Relaxed structures: Pm-3m SrTiO3(110) on P21/m PbTi3O7(100)

2 cells of SrTiO3(110) on 1 of PbTi3O7(100), with [001] along [010]; the film is strained by −2.4% and −2.9% in the plane and +1.8% along its normal. The learned potential PET-MAD placed the film on the substrate, for up to three pairs of terminations. DFT then relaxed up to 6 Å on each side of the interface, with the rest of the substrate held and the rest of the film rigid, and the same atoms of each slab alone.

The interface (84 O, 6 Pb, 14 Sr and 32 Ti atoms), relaxed in r2SCAN+rVV10:
136
Lattice="3.8079 0 0 0 10.7219 0 0 0 53.76" pbc="T T F"
Pb 2.676 4.617 7.064
O 1.058 6.358 7.409
O 0.904 3.631 8.065
O 0.967 9.135 8.502
O 2.85 0.628 8.628
Ti 2.87 9.646 8.87
Ti 0.983 7.157 8.957
O 2.878 7.548 9.323
Ti 0.921 3.531 9.89
O 0.952 5.494 9.948
O 2.834 3.2 10.033
O 0.935 1.581 10.385
Ti 2.84 1.295 10.526
O 2.861 9.925 10.709
O 0.963 7.807 11.255
Ti 2.865 8.136 11.571
O 0.942 3.971 11.915
Ti 0.963 5.779 11.888
O 2.862 6.202 11.905
O 2.846 1.447 12.387
O 2.856 8.655 13.248
Pb 0.952 0.259 13.49
Pb 2.856 3.487 13.581
O 0.952 5.813 13.824
O 0.952 2.308 14.62
O 0.952 8.257 15.206
Ti 2.856 8.668 15.186
O 2.856 10.488 15.161
Ti 0.952 6.254 15.538
O 2.856 6.673 15.86
O 0.952 4.526 16.361
Ti 0.952 2.537 16.46
O 2.856 2.223 16.624
O 0.952 0.587 16.965
Ti 2.856 0.273 17.129
O 2.856 9.005 17.228
O 0.952 6.858 17.729
Ti 2.856 7.278 18.051
O 0.952 3.043 18.428
Ti 0.952 4.864 18.403
O 2.856 5.274 18.383
O 2.856 0.502 18.969
O 2.856 7.719 19.765
Pb 0.952 10.045 20.008
Pb 2.856 2.55 20.099
O 0.952 4.876 20.342
O 0.952 1.365 21.133
O 2.856 9.512 21.633
O 0.952 7.287 21.737
Ti 2.856 7.663 21.718
Ti 0.952 5.289 22.062
O 2.856 5.696 22.358
O 0.952 3.579 22.886
Ti 0.952 1.681 22.968
O 2.856 1.293 23.08
Ti 2.856 10.096 23.478
O 0.952 10.349 23.452
O 2.856 8.039 23.713
O 0.952 5.868 24.327
Ti 2.856 6.311 24.661
O 0.952 2.068 24.922
O 2.856 4.299 25.029
Ti 0.952 3.884 25.088
O 2.856 10.216 25.35
Pb 0.952 9.073 25.927
O 2.856 6.883 26.291
Sr 2.856 1.642 26.631
O 0.952 3.596 26.938
O 0.952 0.254 27.508
O 2.855 9.29 28.621
O 2.855 4.102 28.742
Ti 0.952 3.93 28.83
Sr 2.855 6.779 28.803
Ti 0.951 9.779 28.858
O 0.951 5.462 29.931
O 0.951 8.05 30.032
O 0.951 2.738 30.189
O 0.951 10.677 30.371
Sr 2.855 4.071 31.534
O 2.855 6.725 31.489
Ti 0.951 6.803 31.485
Ti 0.951 1.435 31.59
Sr 2.855 9.467 31.58
O 2.855 1.411 31.687
O 0.951 5.403 32.871
O 0.951 8.102 32.888
O 0.951 0.076 33.006
O 0.951 2.756 32.969
Sr 2.855 1.415 34.34
Ti 0.951 4.095 34.34
O 2.855 4.095 34.34
Sr 2.855 6.776 34.34
Ti 0.951 9.456 34.34
O 2.855 9.456 34.34
O 0.951 0.075 35.745
O 0.951 2.755 35.745
O 0.951 5.436 35.745
O 0.951 8.116 35.745
Ti 0.951 1.415 37.149
O 2.855 1.415 37.149
Sr 2.855 4.095 37.149
Ti 0.951 6.776 37.149
O 2.855 6.776 37.149
Sr 2.855 9.456 37.149
O 0.951 0.075 38.553
O 0.951 2.755 38.553
O 0.951 5.436 38.553
O 0.951 8.116 38.553
Sr 2.855 1.415 39.957
Ti 0.951 4.095 39.957
O 2.855 4.095 39.957
Sr 2.855 6.776 39.957
Ti 0.951 9.456 39.957
O 2.855 9.456 39.957
O 0.951 0.075 41.361
O 0.951 2.755 41.361
O 0.951 5.436 41.361
O 0.951 8.116 41.361
Sr 2.856 4.12 42.724
Sr 2.856 9.481 42.724
O 2.856 1.395 42.771
Ti 0.951 1.476 42.778
Ti 0.951 6.837 42.778
O 2.856 6.756 42.771
O 0.954 5.3 44.068
O 0.954 10.661 44.068
O 0.952 2.657 44.239
O 0.952 8.018 44.239
Sr 2.856 1.491 45.511
Sr 2.856 6.852 45.511
Ti 0.952 4.361 45.631
Ti 0.952 9.722 45.631
O 2.857 3.924 45.817
O 2.857 9.285 45.817
O 0.951 0.419 46.648
O 0.951 5.78 46.648

The strained slab of Pm-3m SrTiO3(110) alone (42 O, 14 Sr and 14 Ti atoms), relaxed in r2SCAN+rVV10:
70
Lattice="3.8079 0 0 0 10.7219 0 0 0 32" pbc="T T F"
O 0.95 0.232 6.514
O 0.95 5.593 6.514
O 2.854 3.744 7.345
O 2.854 9.105 7.345
Ti 0.95 4.175 7.526
Ti 0.95 9.536 7.526
Sr 2.854 1.307 7.627
Sr 2.854 6.668 7.627
O 0.95 2.475 8.892
O 0.95 7.835 8.892
O 0.949 5.116 9.096
O 0.95 10.477 9.096
O 2.853 1.22 10.369
Ti 0.949 1.305 10.364
Sr 2.853 3.945 10.419
O 2.853 6.581 10.369
Ti 0.949 6.666 10.364
Sr 2.853 9.306 10.419
O 0.949 2.613 11.748
O 0.949 7.974 11.748
O 0.949 5.296 11.822
O 0.949 10.657 11.822
Sr 2.853 1.269 13.185
Ti 0.949 3.949 13.185
O 2.853 3.949 13.185
Sr 2.853 6.63 13.185
Ti 0.949 9.31 13.185
O 2.853 9.31 13.185
O 0.949 2.609 14.589
O 0.949 5.29 14.589
O 0.949 7.97 14.589
O 0.949 10.65 14.589
Ti 0.949 1.269 15.993
O 2.853 1.269 15.993
Sr 2.853 3.949 15.993
Ti 0.949 6.63 15.993
O 2.853 6.63 15.993
Sr 2.853 9.31 15.993
O 0.949 2.609 17.398
O 0.949 5.29 17.398
O 0.949 7.97 17.398
O 0.949 10.65 17.398
Sr 2.853 1.269 18.802
Ti 0.949 3.949 18.802
O 2.853 3.949 18.802
Sr 2.853 6.63 18.802
Ti 0.949 9.31 18.802
O 2.853 9.31 18.802
O 0.949 2.609 20.206
O 0.949 5.29 20.206
O 0.949 7.97 20.206
O 0.949 10.65 20.206
O 2.853 1.249 21.615
Ti 0.949 1.33 21.622
Sr 2.854 3.974 21.568
O 2.853 6.61 21.615
Ti 0.949 6.691 21.622
Sr 2.854 9.335 21.568
O 0.951 5.154 22.913
O 0.951 10.515 22.913
O 0.949 2.51 23.084
O 0.949 7.872 23.084
Sr 2.853 1.345 24.356
Sr 2.853 6.705 24.356
Ti 0.95 4.215 24.476
Ti 0.95 9.576 24.476
O 2.855 3.778 24.662
O 2.855 9.139 24.662
O 0.949 0.273 25.493
O 0.949 5.633 25.493
